Relaxed structures from a DFT study of an adlayer of atomic Cl on Al/Ru-terminated RuAl(110)

They can include metastable forms and reference structures, such as a clean host or a free molecule. Learned potentials proposed many of the starting structures, and made any amorphous part.

A slab (Al32Cl6Ru32), relaxed in rev-vdW-DF2 with the first 32 atoms held:
70
Lattice="10.3674 0 0 -3.4558 9.7744 0 0 0 22.5" pbc="T T F"
Ru 0.864 1.222 6
Al 3.456 1.222 6
Ru 6.048 1.222 6
Al 8.639 1.222 6
Al 0 3.665 6
Ru 2.592 3.665 6
Al 5.184 3.665 6
Ru 7.776 3.665 6
Ru -0.864 6.109 6
Al 1.728 6.109 6
Ru 4.32 6.109 6
Al 6.912 6.109 6
Al -1.728 8.553 6
Ru 0.864 8.553 6
Al 3.456 8.553 6
Ru 6.048 8.553 6
Al 0 0 8.116
Ru 2.592 0 8.116
Al 5.184 0 8.116
Ru 7.776 0 8.116
Ru -0.864 2.444 8.116
Al 1.728 2.444 8.116
Ru 4.32 2.444 8.116
Al 6.912 2.444 8.116
Al -1.728 4.887 8.116
Ru 0.864 4.887 8.116
Al 3.456 4.887 8.116
Ru 6.048 4.887 8.116
Ru -2.592 7.331 8.116
Al 0 7.331 8.116
Ru 2.592 7.331 8.116
Al 5.184 7.331 8.116
Ru 0.864 1.223 10.237
Al 3.437 1.208 10.228
Ru 6.047 1.223 10.227
Al 8.656 1.238 10.228
Al -0.016 3.641 10.218
Ru 2.591 3.667 10.16
Al 5.197 3.691 10.218
Ru -0.865 6.11 10.227
Al 1.745 6.126 10.228
Ru 4.319 6.11 10.237
Al 6.893 6.095 10.228
Al 3.44 8.529 10.218
Al -1.715 8.578 10.218
Ru 6.046 8.554 10.16
Ru 7.774 3.666 10.255
Ru 0.863 8.554 10.255
Al 1.857 2.448 12.239
Al 3.324 4.885 12.239
Al 5.313 7.335 12.239
Al 6.779 9.772 12.239
Al 5.028 0.088 12.301
Al 7.065 2.357 12.301
Ru 4.343 2.533 12.278
Ru 0.838 4.8 12.278
Al 8.484 4.975 12.301
Al 0.153 7.245 12.301
Ru -2.569 7.42 12.278
Ru 4.294 9.687 12.278
Ru -0.773 2.474 12.411
Ru 5.953 4.859 12.412
Ru 2.683 7.361 12.411
Ru -0.958 9.747 12.412
Cl 0.861 1.224 14.149
Cl 4.316 6.111 14.149
Cl 5.899 3.063 14.2
Cl -0.717 4.27 14.201
Cl -1.013 7.95 14.2
Cl 2.739 9.158 14.201

A slab (Al32Cl8Ru32), relaxed in rev-vdW-DF2 with the first 32 atoms held:
72
Lattice="10.3674 0 0 -3.4558 9.7744 0 0 0 22.5" pbc="T T F"
Ru 0.864 1.222 6
Al 3.456 1.222 6
Ru 6.048 1.222 6
Al 8.639 1.222 6
Al 0 3.665 6
Ru 2.592 3.665 6
Al 5.184 3.665 6
Ru 7.776 3.665 6
Ru -0.864 6.109 6
Al 1.728 6.109 6
Ru 4.32 6.109 6
Al 6.912 6.109 6
Al -1.728 8.553 6
Ru 0.864 8.553 6
Al 3.456 8.553 6
Ru 6.048 8.553 6
Al 0 0 8.116
Ru 2.592 0 8.116
Al 5.184 0 8.116
Ru 7.776 0 8.116
Ru -0.864 2.444 8.116
Al 1.728 2.444 8.116
Ru 4.32 2.444 8.116
Al 6.912 2.444 8.116
Al -1.728 4.887 8.116
Ru 0.864 4.887 8.116
Al 3.456 4.887 8.116
Ru 6.048 4.887 8.116
Ru -2.592 7.331 8.116
Al 0 7.331 8.116
Ru 2.592 7.331 8.116
Al 5.184 7.331 8.116
Ru 0.864 1.222 10.213
Al 3.459 1.22 10.234
Ru 6.048 1.222 10.213
Al 8.636 1.224 10.234
Al 0.003 3.663 10.234
Ru 2.592 3.666 10.213
Al 5.18 3.668 10.234
Ru 7.775 3.665 10.213
Ru -0.864 6.109 10.213
Al 1.725 6.111 10.234
Ru 4.32 6.109 10.213
Al 6.915 6.107 10.234
Al -1.731 8.555 10.234
Ru 0.864 8.553 10.213
Al 3.459 8.55 10.234
Ru 6.047 8.553 10.213
Al 10.32 0.033 12.218
Al 1.774 2.41 12.218
Al 6.864 2.477 12.218
Al -1.681 4.854 12.218
Al 3.409 4.92 12.218
Al 5.23 7.298 12.218
Al -0.047 7.364 12.218
Al 1.775 9.741 12.218
Ru 2.592 0 12.415
Ru 7.775 0 12.415
Ru -0.864 2.444 12.415
Ru 4.319 2.443 12.415
Ru 0.863 4.887 12.415
Ru 6.048 4.887 12.415
Ru -2.592 7.331 12.415
Ru 2.592 7.331 12.415
Cl 4.246 0.663 14.206
Cl 7.848 1.781 14.205
Cl 0.791 3.106 14.205
Cl 4.393 4.224 14.205
Cl 7.701 5.55 14.206
Cl 0.938 6.668 14.205
Cl 4.245 7.994 14.206
Cl -2.519 9.112 14.205

A slab (Al32Cl8Ru32), relaxed in rev-vdW-DF2 with the first 32 atoms held:
72
Lattice="10.3674 0 0 -3.4558 9.7744 0 0 0 22.5" pbc="T T F"
Ru 0.864 1.222 6
Al 3.456 1.222 6
Ru 6.048 1.222 6
Al 8.639 1.222 6
Al 0 3.665 6
Ru 2.592 3.665 6
Al 5.184 3.665 6
Ru 7.776 3.665 6
Ru -0.864 6.109 6
Al 1.728 6.109 6
Ru 4.32 6.109 6
Al 6.912 6.109 6
Al -1.728 8.553 6
Ru 0.864 8.553 6
Al 3.456 8.553 6
Ru 6.048 8.553 6
Al 0 0 8.116
Ru 2.592 0 8.116
Al 5.184 0 8.116
Ru 7.776 0 8.116
Ru -0.864 2.444 8.116
Al 1.728 2.444 8.116
Ru 4.32 2.444 8.116
Al 6.912 2.444 8.116
Al -1.728 4.887 8.116
Ru 0.864 4.887 8.116
Al 3.456 4.887 8.116
Ru 6.048 4.887 8.116
Ru -2.592 7.331 8.116
Al 0 7.331 8.116
Ru 2.592 7.331 8.116
Al 5.184 7.331 8.116
Ru 0.863 1.222 10.179
Al 3.458 1.22 10.238
Al 8.637 1.223 10.238
Al -0.006 3.67 10.242
Ru 2.592 3.665 10.179
Al 5.19 3.661 10.242
Al 1.725 6.11 10.238
Ru 4.319 6.109 10.179
Al 6.914 6.107 10.238
Al -1.722 8.548 10.242
Al 3.45 8.557 10.242
Ru 6.048 8.552 10.179
Ru 6.047 1.222 10.253
Ru 7.776 3.665 10.253
Ru -0.864 6.109 10.253
Ru 0.864 8.552 10.253
Al 10.297 0.05 12.157
Al 1.799 2.394 12.157
Al 3.385 4.938 12.157
Al 5.255 7.281 12.157
Al 5.04 0.101 12.273
Al 7.055 2.343 12.273
Al 8.496 4.988 12.274
Al 0.142 7.229 12.274
Ru -0.783 2.47 12.37
Ru 4.319 2.529 12.37
Ru 0.866 4.802 12.373
Ru 5.967 4.86 12.373
Ru -2.594 7.416 12.369
Ru 2.672 7.358 12.37
Ru -0.945 9.747 12.373
Ru 4.32 9.689 12.373
Cl 0.88 1.213 14.078
Cl 2.58 3.676 14.078
Cl 4.335 6.101 14.079
Cl 6.033 8.565 14.078
Cl 6.01 3.075 14.191
Cl -0.832 4.246 14.191
Cl -0.905 7.96 14.191
Cl 2.622 9.133 14.191

A slab (Al32Cl10Ru32), relaxed in rev-vdW-DF2 with the first 32 atoms held:
74
Lattice="10.3674 0 0 -3.4558 9.7744 0 0 0 22.5" pbc="T T F"
Ru 0.864 1.222 6
Al 3.456 1.222 6
Ru 6.048 1.222 6
Al 8.639 1.222 6
Al 0 3.665 6
Ru 2.592 3.665 6
Al 5.184 3.665 6
Ru 7.776 3.665 6
Ru -0.864 6.109 6
Al 1.728 6.109 6
Ru 4.32 6.109 6
Al 6.912 6.109 6
Al -1.728 8.553 6
Ru 0.864 8.553 6
Al 3.456 8.553 6
Ru 6.048 8.553 6
Al 0 0 8.116
Ru 2.592 0 8.116
Al 5.184 0 8.116
Ru 7.776 0 8.116
Ru -0.864 2.444 8.116
Al 1.728 2.444 8.116
Ru 4.32 2.444 8.116
Al 6.912 2.444 8.116
Al -1.728 4.887 8.116
Ru 0.864 4.887 8.116
Al 3.456 4.887 8.116
Ru 6.048 4.887 8.116
Ru -2.592 7.331 8.116
Al 0 7.331 8.116
Ru 2.592 7.331 8.116
Al 5.184 7.331 8.116
Al 3.449 1.248 10.246
Ru 6.048 1.222 10.189
Al 8.647 1.195 10.246
Al 0.006 3.676 10.223
Al 5.156 3.663 10.246
Ru 7.766 3.652 10.175
Ru -0.864 6.109 10.168
Al 1.72 6.1 10.223
Al 6.92 6.118 10.223
Al -1.734 8.542 10.223
Ru 0.874 8.566 10.175
Al 3.483 8.555 10.246
Ru 0.864 1.222 10.27
Ru 2.596 3.662 10.266
Ru 4.32 6.109 10.27
Ru 6.043 8.556 10.267
Al 8.628 4.871 12.113
Al 0.012 7.347 12.113
Al 5.218 0.048 12.167
Al 6.878 2.396 12.167
Al 1.609 2.542 12.272
Ru 9.415 2.455 12.317
Ru 6.088 4.807 12.317
Al 3.323 4.966 12.272
Al 5.317 7.251 12.272
Ru 2.552 7.411 12.317
Al -3.337 9.676 12.272
Ru -0.775 9.763 12.317
Ru 0.816 4.921 12.427
Ru -2.543 7.297 12.427
Ru 7.762 0.01 12.59
Ru 4.333 2.434 12.59
Cl 7.794 3.692 14.034
Cl -0.864 6.109 13.953
Cl 0.845 8.526 14.034
Cl 9.547 0.895 14.146
Cl 2.548 1.549 14.147
Cl 4.573 4.411 14.147
Cl 4.068 7.805 14.147
Cl 6.048 1.221 14.219
Cl 1.504 4.436 14.675
Cl 7.138 7.785 14.675

A slab (Al32Cl10Ru32), relaxed in rev-vdW-DF2 with the first 32 atoms held:
74
Lattice="10.3674 0 0 -3.4558 9.7744 0 0 0 22.5" pbc="T T F"
Ru 0.864 1.222 6
Al 3.456 1.222 6
Ru 6.048 1.222 6
Al 8.639 1.222 6
Al 0 3.665 6
Ru 2.592 3.665 6
Al 5.184 3.665 6
Ru 7.776 3.665 6
Ru -0.864 6.109 6
Al 1.728 6.109 6
Ru 4.32 6.109 6
Al 6.912 6.109 6
Al -1.728 8.553 6
Ru 0.864 8.553 6
Al 3.456 8.553 6
Ru 6.048 8.553 6
Al 0 0 8.116
Ru 2.592 0 8.116
Al 5.184 0 8.116
Ru 7.776 0 8.116
Ru -0.864 2.444 8.116
Al 1.728 2.444 8.116
Ru 4.32 2.444 8.116
Al 6.912 2.444 8.116
Al -1.728 4.887 8.116
Ru 0.864 4.887 8.116
Al 3.456 4.887 8.116
Ru 6.048 4.887 8.116
Ru -2.592 7.331 8.116
Al 0 7.331 8.116
Ru 2.592 7.331 8.116
Al 5.184 7.331 8.116
Al 3.448 1.249 10.245
Ru 6.048 1.222 10.189
Al 8.647 1.195 10.246
Al 0.005 3.676 10.223
Al 5.156 3.663 10.246
Ru 7.765 3.652 10.175
Ru -0.864 6.109 10.168
Al 1.72 6.101 10.223
Al 6.92 6.118 10.223
Al -1.733 8.543 10.223
Ru 0.874 8.567 10.175
Al 3.483 8.555 10.246
Ru 0.864 1.222 10.27
Ru 2.596 3.663 10.267
Ru 4.32 6.109 10.27
Ru 6.043 8.556 10.267
Al 8.627 4.871 12.112
Al 0.012 7.348 12.112
Al 5.217 0.048 12.168
Al 6.878 2.396 12.168
Al 1.609 2.542 12.272
Ru 9.415 2.455 12.317
Ru 6.087 4.807 12.317
Al 3.321 4.967 12.272
Al 5.318 7.252 12.273
Ru 2.552 7.411 12.317
Al -3.336 9.676 12.272
Ru -0.775 9.764 12.316
Ru 0.814 4.922 12.425
Ru -2.543 7.297 12.427
Ru 7.762 0.009 12.591
Ru 4.333 2.435 12.59
Cl 7.796 3.692 14.034
Cl -0.864 6.11 13.952
Cl 0.843 8.527 14.034
Cl 9.545 0.895 14.147
Cl 2.55 1.549 14.146
Cl 4.573 4.412 14.147
Cl 4.066 7.806 14.148
Cl 6.046 1.223 14.219
Cl 1.505 4.438 14.674
Cl 7.134 7.781 14.675

A slab (Al32Cl10Ru32), relaxed in rev-vdW-DF2 with the first 32 atoms held:
74
Lattice="10.3674 0 0 -3.4558 9.7744 0 0 0 22.5" pbc="T T F"
Ru 0.864 1.222 6
Al 3.456 1.222 6
Ru 6.048 1.222 6
Al 8.639 1.222 6
Al 0 3.665 6
Ru 2.592 3.665 6
Al 5.184 3.665 6
Ru 7.776 3.665 6
Ru -0.864 6.109 6
Al 1.728 6.109 6
Ru 4.32 6.109 6
Al 6.912 6.109 6
Al -1.728 8.553 6
Ru 0.864 8.553 6
Al 3.456 8.553 6
Ru 6.048 8.553 6
Al 0 0 8.116
Ru 2.592 0 8.116
Al 5.184 0 8.116
Ru 7.776 0 8.116
Ru -0.864 2.444 8.116
Al 1.728 2.444 8.116
Ru 4.32 2.444 8.116
Al 6.912 2.444 8.116
Al -1.728 4.887 8.116
Ru 0.864 4.887 8.116
Al 3.456 4.887 8.116
Ru 6.048 4.887 8.116
Ru -2.592 7.331 8.116
Al 0 7.331 8.116
Ru 2.592 7.331 8.116
Al 5.184 7.331 8.116
Al 3.462 1.246 10.245
Ru 6.057 1.223 10.199
Al -0.003 3.652 10.228
Ru 2.59 3.661 10.246
Al 5.162 3.664 10.243
Ru 7.774 3.653 10.195
Ru -0.878 6.104 10.171
Al 1.73 6.12 10.189
Al 6.905 6.11 10.244
Al -1.739 8.539 10.226
Al 3.482 8.549 10.239
Ru 0.861 8.58 10.171
Ru 0.864 1.221 10.264
Al 8.659 1.208 10.258
Ru 4.323 6.107 10.252
Ru 6.047 8.56 10.27
Al 8.547 4.904 12.142
Al 0.004 7.353 12.098
Al 5.219 0.04 12.157
Al 6.904 2.423 12.172
Al 1.747 2.455 12.232
Al 3.312 4.973 12.228
Ru 2.675 0.001 12.349
Ru 0.775 4.927 12.308
Al 5.311 7.235 12.26
Ru 2.549 7.397 12.319
Al -3.325 9.689 12.277
Ru 6.023 4.781 12.356
Ru 7.759 0.038 12.501
Ru 9.476 2.515 12.531
Ru -2.547 7.312 12.451
Ru 4.309 2.407 12.643
Cl -0.761 6.09 13.964
Cl 0.968 8.455 14.02
Cl 7.637 3.815 14.118
Cl 4.089 7.745 14.141
Cl 9.461 0.729 14.192
Cl 6.152 1.183 14.187
Cl 0.738 3.461 14.202
Cl 4.377 4.394 14.197
Cl 2.837 1.348 14.315
Cl 7.16 7.683 14.719

A slab (Al32Cl10Ru32), relaxed in rev-vdW-DF2 with the first 32 atoms held:
74
Lattice="10.3674 0 0 -3.4558 9.7744 0 0 0 22.5" pbc="T T F"
Ru 0.864 1.222 6
Al 3.456 1.222 6
Ru 6.048 1.222 6
Al 8.639 1.222 6
Al 0 3.665 6
Ru 2.592 3.665 6
Al 5.184 3.665 6
Ru 7.776 3.665 6
Ru -0.864 6.109 6
Al 1.728 6.109 6
Ru 4.32 6.109 6
Al 6.912 6.109 6
Al -1.728 8.553 6
Ru 0.864 8.553 6
Al 3.456 8.553 6
Ru 6.048 8.553 6
Al 0 0 8.116
Ru 2.592 0 8.116
Al 5.184 0 8.116
Ru 7.776 0 8.116
Ru -0.864 2.444 8.116
Al 1.728 2.444 8.116
Ru 4.32 2.444 8.116
Al 6.912 2.444 8.116
Al -1.728 4.887 8.116
Ru 0.864 4.887 8.116
Al 3.456 4.887 8.116
Ru 6.048 4.887 8.116
Ru -2.592 7.331 8.116
Al 0 7.331 8.116
Ru 2.592 7.331 8.116
Al 5.184 7.331 8.116
Al 3.458 1.232 10.242
Ru 6.06 1.212 10.187
Al 0.006 3.647 10.229
Ru 2.59 3.655 10.246
Al 5.179 3.668 10.242
Ru 7.788 3.657 10.187
Ru -0.884 6.115 10.182
Al 1.724 6.112 10.19
Ru 4.329 6.114 10.246
Al 6.903 6.103 10.242
Al -1.732 8.555 10.231
Ru 0.852 8.57 10.182
Al 3.475 8.552 10.229
Ru 0.86 1.219 10.274
Al 8.657 1.209 10.269
Ru 6.049 8.557 10.274
Al -0.002 7.332 12.133
Al 5.145 0.061 12.156
Al 6.934 2.427 12.156
Al 8.57 4.904 12.155
Al 3.311 4.989 12.214
Al 1.842 2.381 12.271
Ru 0.776 4.902 12.296
Al 5.282 7.243 12.27
Ru 2.548 7.409 12.295
Al -3.365 9.71 12.299
Ru 4.391 2.463 12.374
Ru 6.054 4.814 12.373
Ru -2.573 7.312 12.436
Ru -0.841 9.763 12.435
Ru 7.708 0.007 12.502
Ru 9.472 2.504 12.499
Cl -0.684 6.012 14.008
Cl 1.016 8.415 14.007
Cl 5.913 1.283 14.118
Cl 7.676 3.769 14.116
Cl 4.308 4.287 14.141
Cl 9.333 0.732 14.182
Cl 0.989 3.378 14.159
Cl 4.056 7.722 14.156
Cl 2.155 0.573 14.667
Cl 7.087 7.548 14.668

A slab (Al32Cl11Ru32), relaxed in rev-vdW-DF2 with the first 32 atoms held:
75
Lattice="10.3674 0 0 -3.4558 9.7744 0 0 0 22.5" pbc="T T F"
Ru 0.864 1.222 6
Al 3.456 1.222 6
Ru 6.048 1.222 6
Al 8.639 1.222 6
Al 0 3.665 6
Ru 2.592 3.665 6
Al 5.184 3.665 6
Ru 7.776 3.665 6
Ru -0.864 6.109 6
Al 1.728 6.109 6
Ru 4.32 6.109 6
Al 6.912 6.109 6
Al -1.728 8.553 6
Ru 0.864 8.553 6
Al 3.456 8.553 6
Ru 6.048 8.553 6
Al 0 0 8.116
Ru 2.592 0 8.116
Al 5.184 0 8.116
Ru 7.776 0 8.116
Ru -0.864 2.444 8.116
Al 1.728 2.444 8.116
Ru 4.32 2.444 8.116
Al 6.912 2.444 8.116
Al -1.728 4.887 8.116
Ru 0.864 4.887 8.116
Al 3.456 4.887 8.116
Ru 6.048 4.887 8.116
Ru -2.592 7.331 8.116
Al 0 7.331 8.116
Ru 2.592 7.331 8.116
Al 5.184 7.331 8.116
Al 3.45 1.234 10.232
Ru 6.045 1.223 10.18
Al 8.651 1.209 10.234
Al 0.002 3.659 10.209
Al 5.17 3.666 10.232
Ru 7.789 3.659 10.188
Ru -0.85 6.099 10.197
Al 1.735 6.11 10.211
Al 6.909 6.126 10.234
Al -1.744 8.548 10.234
Ru 0.874 8.541 10.189
Al 3.472 8.545 10.228
Ru 0.856 1.234 10.259
Ru 2.586 3.67 10.261
Ru 4.306 6.112 10.26
Ru 6.03 8.564 10.264
Al 5.195 0.013 12.134
Al 6.907 2.424 12.135
Al 8.559 4.927 12.13
Al -0.058 7.39 12.132
Al 1.703 2.483 12.22
Al 3.408 4.899 12.221
Ru 2.674 0.026 12.34
Ru 6.049 4.799 12.34
Al 5.306 7.234 12.255
Al -3.323 9.691 12.252
Ru 7.692 0.047 12.369
Ru -0.87 2.566 12.507
Ru -2.572 7.319 12.453
Ru 2.488 7.311 12.509
Ru 4.349 2.422 12.575
Ru 0.805 4.921 12.574
Cl -0.968 6.18 13.997
Cl 9.477 0.744 14.124
Cl 6.146 1.149 14.127
Cl 7.605 3.788 14.067
Cl 4.198 7.905 14.145
Cl 0.687 8.671 14.07
Cl 2.664 1.594 14.19
Cl 4.569 4.287 14.191
Cl 0.328 3.447 14.444
Cl 2.042 5.873 14.423
Cl 7.135 7.807 14.739

A slab (Al32Cl11Ru32), relaxed in rev-vdW-DF2 with the first 32 atoms held:
75
Lattice="10.3674 0 0 -3.4558 9.7744 0 0 0 22.5" pbc="T T F"
Ru 0.864 1.222 6
Al 3.456 1.222 6
Ru 6.048 1.222 6
Al 8.639 1.222 6
Al 0 3.665 6
Ru 2.592 3.665 6
Al 5.184 3.665 6
Ru 7.776 3.665 6
Ru -0.864 6.109 6
Al 1.728 6.109 6
Ru 4.32 6.109 6
Al 6.912 6.109 6
Al -1.728 8.553 6
Ru 0.864 8.553 6
Al 3.456 8.553 6
Ru 6.048 8.553 6
Al 0 0 8.116
Ru 2.592 0 8.116
Al 5.184 0 8.116
Ru 7.776 0 8.116
Ru -0.864 2.444 8.116
Al 1.728 2.444 8.116
Ru 4.32 2.444 8.116
Al 6.912 2.444 8.116
Al -1.728 4.887 8.116
Ru 0.864 4.887 8.116
Al 3.456 4.887 8.116
Ru 6.048 4.887 8.116
Ru -2.592 7.331 8.116
Al 0 7.331 8.116
Ru 2.592 7.331 8.116
Al 5.184 7.331 8.116
Al 3.447 1.228 10.204
Ru 6.048 1.238 10.176
Al 8.646 1.205 10.219
Al 0.015 3.654 10.223
Al 5.171 3.682 10.229
Ru 7.799 3.654 10.184
Ru -0.845 6.091 10.185
Al 1.747 6.109 10.218
Al 6.891 6.124 10.196
Ru 0.849 8.547 10.176
Al 3.469 8.544 10.223
Al -1.748 8.56 10.229
Ru 0.865 1.229 10.275
Ru 2.586 3.662 10.275
Ru 4.323 6.12 10.292
Ru 6.038 8.547 10.293
Al 6.919 2.465 12.123
Al 8.636 4.891 12.128
Al -0.016 7.317 12.122
Al 1.778 9.739 12.091
Al 10.338 0.032 12.226
Al 1.712 2.454 12.249
Al 3.419 4.903 12.228
Ru 6.123 4.861 12.334
Ru -2.542 7.27 12.333
Ru 7.734 0.092 12.368
Ru 2.491 7.34 12.367
Al 5.137 7.365 12.43
Ru 2.693 0.011 12.484
Ru 4.343 2.346 12.482
Ru -0.842 2.508 12.651
Ru 0.812 4.846 12.651
Cl 6.056 1.189 14.04
Cl 0.9 8.558 14.042
Cl 7.628 3.794 14.073
Cl 4.639 4.158 14.097
Cl -1.034 6.209 14.073
Cl -2.375 8.904 14.094
Cl 9.029 0.781 14.285
Cl 2.814 1.676 14.29
Cl 2.275 5.888 14.282
Cl 0.368 3.405 14.537
Cl 5.277 7.267 14.678

A slab (Al32Cl11Ru32), relaxed in rev-vdW-DF2 with the first 32 atoms held:
75
Lattice="10.3674 0 0 -3.4558 9.7744 0 0 0 22.5" pbc="T T F"
Ru 0.864 1.222 6
Al 3.456 1.222 6
Ru 6.048 1.222 6
Al 8.639 1.222 6
Al 0 3.665 6
Ru 2.592 3.665 6
Al 5.184 3.665 6
Ru 7.776 3.665 6
Ru -0.864 6.109 6
Al 1.728 6.109 6
Ru 4.32 6.109 6
Al 6.912 6.109 6
Al -1.728 8.553 6
Ru 0.864 8.553 6
Al 3.456 8.553 6
Ru 6.048 8.553 6
Al 0 0 8.116
Ru 2.592 0 8.116
Al 5.184 0 8.116
Ru 7.776 0 8.116
Ru -0.864 2.444 8.116
Al 1.728 2.444 8.116
Ru 4.32 2.444 8.116
Al 6.912 2.444 8.116
Al -1.728 4.887 8.116
Ru 0.864 4.887 8.116
Al 3.456 4.887 8.116
Ru 6.048 4.887 8.116
Ru -2.592 7.331 8.116
Al 0 7.331 8.116
Ru 2.592 7.331 8.116
Al 5.184 7.331 8.116
Ru 0.87 1.222 10.184
Al 3.465 1.215 10.242
Al 8.623 1.232 10.19
Al -0.005 3.669 10.225
Ru 2.594 3.66 10.184
Al 5.198 3.657 10.236
Al 1.713 6.12 10.19
Ru 4.316 6.114 10.17
Al 6.918 6.104 10.244
Al -1.715 8.542 10.235
Ru 6.041 8.554 10.17
Ru 6.057 1.22 10.286
Ru 7.782 3.654 10.275
Ru -0.851 6.107 10.275
Ru 0.869 8.544 10.286
Al 3.434 8.568 10.255
Al 1.772 2.412 12.126
Al 3.547 4.848 12.112
Al 5.15 7.354 12.126
Al -3.388 9.701 12.112
Al 8.637 4.889 12.228
Al 5.051 0.093 12.277
Al 6.814 2.535 12.307
Al -0.119 7.392 12.307
Ru 7.918 0.031 12.4
Ru -0.815 2.306 12.413
Ru 1.01 4.886 12.412
Ru 6.034 4.965 12.405
Ru 2.61 7.186 12.4
Ru 7.698 7.318 12.404
Ru 4.307 2.483 12.461
Ru -0.906 9.773 12.46
Cl 0.841 1.227 14.016
Cl 2.579 3.686 14.016
Cl 2.785 9.027 14.03
Cl -0.488 4.011 14.091
Cl 4.33 6.071 14.07
Cl 6.086 8.556 14.07
Cl 7.928 1.843 14.235
Cl 7.486 5.704 14.241
Cl 0.906 6.573 14.235
Cl 5.016 2.143 14.704
Cl -0.348 9.218 14.704

A slab (Al32Cl11Ru32), relaxed in rev-vdW-DF2 with the first 32 atoms held:
75
Lattice="10.3674 0 0 -3.4558 9.7744 0 0 0 22.5" pbc="T T F"
Ru 0.864 1.222 6
Al 3.456 1.222 6
Ru 6.048 1.222 6
Al 8.639 1.222 6
Al 0 3.665 6
Ru 2.592 3.665 6
Al 5.184 3.665 6
Ru 7.776 3.665 6
Ru -0.864 6.109 6
Al 1.728 6.109 6
Ru 4.32 6.109 6
Al 6.912 6.109 6
Al -1.728 8.553 6
Ru 0.864 8.553 6
Al 3.456 8.553 6
Ru 6.048 8.553 6
Al 0 0 8.116
Ru 2.592 0 8.116
Al 5.184 0 8.116
Ru 7.776 0 8.116
Ru -0.864 2.444 8.116
Al 1.728 2.444 8.116
Ru 4.32 2.444 8.116
Al 6.912 2.444 8.116
Al -1.728 4.887 8.116
Ru 0.864 4.887 8.116
Al 3.456 4.887 8.116
Ru 6.048 4.887 8.116
Ru -2.592 7.331 8.116
Al 0 7.331 8.116
Ru 2.592 7.331 8.116
Al 5.184 7.331 8.116
Ru 0.852 1.228 10.187
Al 3.464 1.204 10.235
Al 8.632 1.219 10.236
Al -0.002 3.675 10.195
Ru 2.592 3.677 10.183
Al 5.202 3.663 10.234
Ru 4.319 6.106 10.181
Al 6.922 6.091 10.232
Al -1.714 8.56 10.231
Al 3.44 8.562 10.2
Ru 6.043 8.555 10.182
Ru 6.061 1.215 10.274
Ru 7.784 3.657 10.271
Ru -0.858 6.099 10.261
Al 1.711 6.123 10.257
Ru 0.881 8.546 10.272
Al 1.832 2.388 12.108
Al 3.45 4.93 12.14
Al 5.198 7.284 12.126
Al -3.439 9.733 12.122
Al 6.945 2.438 12.242
Al -1.711 4.863 12.237
Al -0.137 7.416 12.246
Al 5.051 0.103 12.289
Ru 7.691 7.316 12.347
Ru 4.324 2.542 12.355
Ru 2.711 7.354 12.391
Ru -0.728 2.466 12.478
Ru 0.856 4.719 12.473
Ru 4.349 9.666 12.469
Ru -0.91 9.773 12.457
Ru 6.021 4.896 12.608
Cl 0.928 1.194 13.983
Cl 2.708 3.582 14.038
Cl 0.991 6.573 14.038
Cl 4.239 6.191 14.141
Cl 6.173 8.487 14.062
Cl 8.223 1.541 14.186
Cl 7.676 5.782 14.212
Cl 2.648 9.251 14.245
Cl 5.709 3.1 14.265
Cl -0.373 3.936 14.507
Cl -0.371 9.163 14.734

A slab (Al32Cl12Ru32), relaxed in rev-vdW-DF2 with the first 32 atoms held:
76
Lattice="10.3674 0 0 -3.4558 9.7744 0 0 0 22.5" pbc="T T F"
Ru 0.864 1.222 6
Al 3.456 1.222 6
Ru 6.048 1.222 6
Al 8.639 1.222 6
Al 0 3.665 6
Ru 2.592 3.665 6
Al 5.184 3.665 6
Ru 7.776 3.665 6
Ru -0.864 6.109 6
Al 1.728 6.109 6
Ru 4.32 6.109 6
Al 6.912 6.109 6
Al -1.728 8.553 6
Ru 0.864 8.553 6
Al 3.456 8.553 6
Ru 6.048 8.553 6
Al 0 0 8.116
Ru 2.592 0 8.116
Al 5.184 0 8.116
Ru 7.776 0 8.116
Ru -0.864 2.444 8.116
Al 1.728 2.444 8.116
Ru 4.32 2.444 8.116
Al 6.912 2.444 8.116
Al -1.728 4.887 8.116
Ru 0.864 4.887 8.116
Al 3.456 4.887 8.116
Ru 6.048 4.887 8.116
Ru -2.592 7.331 8.116
Al 0 7.331 8.116
Ru 2.592 7.331 8.116
Al 5.184 7.331 8.116
Ru 0.872 1.216 10.194
Al 3.463 1.217 10.228
Al 8.625 1.232 10.204
Al -0.015 3.676 10.205
Ru 2.6 3.66 10.194
Al 5.191 3.661 10.229
Al 1.713 6.12 10.205
Ru 4.328 6.103 10.194
Al 6.919 6.104 10.228
Al -1.721 8.548 10.228
Ru 6.056 8.547 10.195
Al 3.441 8.563 10.204
Ru 6.051 1.22 10.273
Ru 7.778 3.663 10.273
Ru -0.861 6.107 10.273
Ru 0.867 8.551 10.273
Al 1.782 2.406 12.14
Al 3.509 4.849 12.14
Al 5.237 7.293 12.14
Al -3.402 9.736 12.14
Al 5.085 0.07 12.263
Al 6.812 2.514 12.263
Al 8.54 4.957 12.262
Al -0.099 7.401 12.263
Ru -0.777 2.382 12.393
Ru 0.951 4.826 12.392
Ru 2.679 7.269 12.393
Ru 4.407 9.713 12.393
Ru 2.57 0.016 12.462
Ru 4.297 2.46 12.462
Ru 6.025 4.903 12.462
Ru 7.753 7.347 12.462
Cl 0.801 1.265 14.051
Cl 7.954 1.707 14.095
Cl 2.529 3.709 14.051
Cl -0.686 4.151 14.095
Cl 4.257 6.153 14.051
Cl 1.042 6.594 14.095
Cl 5.985 8.596 14.051
Cl 2.771 9.038 14.095
Cl 4.947 2.002 14.666
Cl 6.673 4.444 14.666
Cl -1.966 6.887 14.667
Cl -0.237 9.332 14.666
